Relaxed structures: Ni(001) on HfSiO4(100) (zircon structure)

The metal film is strained to fit the substrate, and the learned potential PET-MAD placed it. DFT then relaxed the substrate's upper half and the film's two nearest planes, with the rest of the film rigid.

The substrate's slab alone (12 Hf, 48 O and 12 Si atoms), relaxed in r2SCAN+rVV10:
72
Lattice="5.9641 6.5666 0 -5.9641 6.5666 0 0 0 26.7459" pbc="T T F"
O -2.481 4.925 5.5
O 3.483 4.925 5.5
O -3.484 8.208 5.5
O 2.48 8.208 5.5
O -1.126 2.825 6.553
O 1.126 3.742 6.553
Si -3.69 4.925 6.557
Si 2.274 4.925 6.557
O -4.838 6.108 6.553
O 1.126 6.108 6.553
O -1.126 7.025 6.553
O 4.838 7.025 6.553
Si -2.275 8.208 6.557
Si 3.689 8.208 6.557
O -1.126 9.391 6.553
O 1.126 10.308 6.553
Hf 0.808 1.641 6.723
Hf -0.808 4.925 6.723
Hf 0.808 8.208 6.723
Hf -0.808 11.491 6.723
O -2.705 4.925 7.901
O 3.259 4.925 7.901
O -3.259 8.208 7.901
O 2.705 8.208 7.901
O 0.346 1.642 8.747
O -0.346 4.925 8.747
O 0.346 8.208 8.747
O -0.347 11.492 8.747
Si -0.745 1.642 9.956
O -1.82 2.856 9.956
O 1.82 3.711 9.956
Hf -2.236 4.925 9.956
Si 0.746 4.925 9.956
Hf 3.728 4.925 9.956
O -4.144 6.139 9.956
O 1.82 6.139 9.956
O -1.82 6.994 9.956
O 4.144 6.994 9.956
Hf -3.727 8.208 9.956
Si -0.745 8.208 9.956
Hf 2.237 8.208 9.956
O -1.82 9.423 9.956
O 1.82 10.277 9.956
Si 0.746 11.492 9.956
O 0.346 1.642 11.165
O -0.347 4.925 11.165
O 0.347 8.208 11.165
O -0.347 11.492 11.165
O -2.705 4.925 12.011
O 3.259 4.925 12.011
O -3.259 8.208 12.011
O 2.705 8.208 12.011
Hf 0.808 1.642 13.189
Hf -0.808 4.925 13.189
Hf 0.808 8.208 13.189
Hf -0.808 11.492 13.189
O -1.126 2.825 13.358
O 1.125 3.742 13.358
Si -3.69 4.925 13.354
Si 2.274 4.925 13.354
O -4.839 6.108 13.359
O 1.125 6.108 13.359
O -1.126 7.025 13.359
O 4.838 7.025 13.359
Si -2.275 8.208 13.354
Si 3.689 8.208 13.354
O -1.126 9.391 13.358
O 1.125 10.308 13.358
O -2.481 4.925 14.411
O 3.483 4.925 14.411
O -3.484 8.208 14.411
O 2.48 8.208 14.411

The strained film alone (52 Ni atoms), relaxed in r2SCAN+rVV10:
52
Lattice="5.9641 6.5666 0 -5.9641 6.5666 0 0 0 26.7459" pbc="T T F"
Ni -0.134 2.243 16.62
Ni 2.16 2.748 16.62
Ni -2.887 4.264 16.62
Ni -0.593 4.769 16.62
Ni 1.701 5.274 16.62
Ni 3.995 5.779 16.62
Ni -5.639 6.284 16.62
Ni -3.345 6.789 16.62
Ni -1.051 7.294 16.62
Ni 1.243 7.799 16.62
Ni 3.536 8.305 16.62
Ni -1.51 9.82 16.62
Ni 0.784 10.325 16.62
Ni -1.51 3.253 18.284
Ni 0.784 3.758 18.284
Ni 3.078 4.263 18.284
Ni -4.263 5.274 18.284
Ni -1.969 5.779 18.284
Ni 0.325 6.284 18.284
Ni 2.619 6.789 18.284
Ni 4.913 7.294 18.284
Ni -4.722 7.799 18.284
Ni -2.428 8.304 18.284
Ni -0.134 8.81 18.284
Ni 2.16 9.315 18.284
Ni -0.593 11.335 18.284
Ni -0.135 2.242 20.042
Ni 2.159 2.747 20.042
Ni -2.887 4.262 20.042
Ni -0.593 4.768 20.042
Ni 1.7 5.273 20.042
Ni 3.994 5.778 20.042
Ni -5.64 6.283 20.042
Ni -3.346 6.788 20.042
Ni -1.052 7.293 20.042
Ni 1.242 7.798 20.042
Ni 3.536 8.303 20.042
Ni -1.511 9.819 20.042
Ni 0.783 10.324 20.042
Ni -1.511 3.252 21.776
Ni 0.783 3.757 21.776
Ni 3.077 4.262 21.776
Ni -4.264 5.273 21.776
Ni -1.97 5.778 21.776
Ni 0.324 6.283 21.776
Ni 2.618 6.788 21.776
Ni 4.912 7.293 21.776
Ni -4.722 7.798 21.776
Ni -2.428 8.303 21.776
Ni -0.135 8.808 21.776
Ni 2.159 9.314 21.776
Ni -0.593 11.334 21.776
